Relaxed structures: Au(001) on W-ended WC(0001) (tungsten carbide structure)

The metal film is strained to fit the substrate, and the learned potential PET-MAD placed it. DFT then relaxed the substrate's upper half and the film's two nearest planes, with the rest of the film rigid.

The strained film alone (44 Au atoms), relaxed in r2SCAN+rVV10:
44
Lattice="8.7201 0 0 -2.9067 10.0691 0 0 0 26.7752" pbc="T T F"
Au 4.428 0.969 14.467
Au 5.634 3.475 14.466
Au 4.12 5.783 14.472
Au 1.343 5.945 14.521
Au 0.406 8.547 14.5
Au 2.706 3.234 14.557
Au -0.07 3.463 14.604
Au 6.102 8.049 14.626
Au 1.444 0.594 14.669
Au 3.264 8.481 14.661
Au 7.279 1.056 14.779
Au -1.515 5.662 15.482
Au 5.683 0.174 16.936
Au 3.076 1.088 16.941
Au 0.465 2.008 16.927
Au 3.922 3.937 16.926
Au 4.88 6.636 16.93
Au 2.009 7.439 16.915
Au -0.758 8.069 16.89
Au 5.448 9.416 16.903
Au 6.612 3.085 16.961
Au 1.097 4.741 16.953
Au 1.371 0.178 19.048
Au 7.449 1.094 19.048
Au 4.806 2.009 19.048
Au 2.164 2.924 19.048
Au -0.478 3.84 19.048
Au 5.599 4.755 19.048
Au 2.957 5.67 19.048
Au 0.314 6.586 19.048
Au 6.392 7.501 19.048
Au 3.749 8.416 19.048
Au 1.107 9.332 19.048
Au 5.731 0.178 21.098
Au 3.089 1.094 21.098
Au 0.446 2.009 21.098
Au 6.524 2.924 21.098
Au 3.882 3.84 21.098
Au 1.239 4.755 21.098
Au -1.403 5.67 21.098
Au 4.674 6.586 21.098
Au 2.032 7.501 21.098
Au -0.611 8.416 21.098
Au 5.467 9.332 21.098

The substrate's slab alone (36 C and 36 W atoms), relaxed in r2SCAN+rVV10:
72
Lattice="8.7201 0 0 -2.9067 10.0691 0 0 0 26.7752" pbc="T T F"
C 1.447 0.84 5.5
C 4.353 0.84 5.5
C 7.26 0.84 5.5
C -0.007 3.357 5.5
C 2.9 3.357 5.5
C 5.807 3.357 5.5
C -1.46 5.874 5.5
C 1.447 5.874 5.5
C 4.353 5.874 5.5
C -0.007 8.392 5.5
C 2.9 8.392 5.5
C 5.807 8.392 5.5
W 2.904 0.001 6.59
W 5.81 0.001 6.59
W 8.717 0.001 6.59
W 1.45 2.518 6.59
W 4.357 2.518 6.59
W 7.263 2.518 6.59
W -0.003 5.036 6.59
W 2.904 5.036 6.59
W 5.81 5.036 6.59
W -1.456 7.553 6.59
W 1.45 7.553 6.59
W 4.357 7.553 6.59
C 1.453 0.839 8.089
C 4.36 0.839 8.089
C 7.267 0.839 8.089
C 0 3.356 8.089
C 2.907 3.356 8.089
C 5.813 3.356 8.089
C -1.453 5.874 8.089
C 1.453 5.874 8.089
C 4.36 5.874 8.089
C 0 8.391 8.089
C 2.907 8.391 8.089
C 5.813 8.391 8.089
W 1.452 2.516 9.46
W 4.359 2.516 9.46
W 7.265 2.516 9.46
W -0.001 5.033 9.46
W 2.905 5.033 9.46
W 5.812 5.033 9.46
W -1.455 7.551 9.46
W 1.452 7.551 9.46
W 4.359 7.551 9.46
W -0.001 10.068 9.46
W 2.905 10.068 9.46
W 5.812 10.068 9.46
C 1.452 0.839 10.905
C 4.358 0.839 10.905
C 7.265 0.839 10.905
C -0.002 3.356 10.905
C 2.905 3.356 10.905
C 5.812 3.356 10.905
C -1.455 5.873 10.905
C 1.452 5.873 10.905
C 4.358 5.873 10.905
C -0.002 8.391 10.905
C 2.905 8.391 10.905
C 5.812 8.391 10.905
W 1.452 2.516 12.259
W 4.359 2.516 12.259
W 7.265 2.516 12.259
W -0.002 5.033 12.259
W 2.905 5.033 12.259
W 5.812 5.033 12.259
W -1.455 7.55 12.259
W 1.452 7.55 12.259
W 4.358 7.55 12.259
W -0.001 10.067 12.259
W 2.905 10.067 12.259
W 5.812 10.067 12.259

The strained film alone (44 Au atoms), relaxed in r2SCAN+rVV10:
44
Lattice="8.7201 0 0 -2.9067 10.0691 0 0 0 26.7752" pbc="T T F"
Au 1.736 0.194 14.414
Au 7.814 1.11 14.414
Au 5.172 2.025 14.414
Au 2.529 2.941 14.414
Au -0.113 3.856 14.414
Au 5.964 4.771 14.414
Au 3.322 5.687 14.414
Au 0.68 6.602 14.414
Au -1.963 7.517 14.414
Au 4.115 8.433 14.414
Au 1.472 9.348 14.414
Au 6.097 0.197 16.541
Au 3.455 1.112 16.541
Au 0.813 2.027 16.541
Au 6.89 2.943 16.541
Au 4.248 3.858 16.541
Au 1.605 4.773 16.541
Au -1.037 5.689 16.541
Au 5.04 6.604 16.541
Au 2.398 7.519 16.541
Au -0.244 8.435 16.541
Au 5.833 9.35 16.541
Au 1.741 0.202 18.682
Au 7.818 1.117 18.682
Au 5.176 2.033 18.682
Au 2.533 2.948 18.682
Au -0.109 3.863 18.682
Au 5.969 4.779 18.682
Au 3.326 5.694 18.682
Au 0.684 6.609 18.682
Au -1.959 7.525 18.682
Au 4.119 8.44 18.682
Au 1.476 9.355 18.682
Au 6.101 0.202 20.732
Au 3.458 1.117 20.732
Au 0.816 2.033 20.732
Au 6.893 2.948 20.732
Au 4.251 3.863 20.732
Au 1.609 4.779 20.732
Au -1.034 5.694 20.732
Au 5.044 6.609 20.732
Au 2.401 7.525 20.732
Au -0.241 8.44 20.732
Au 5.837 9.355 20.732
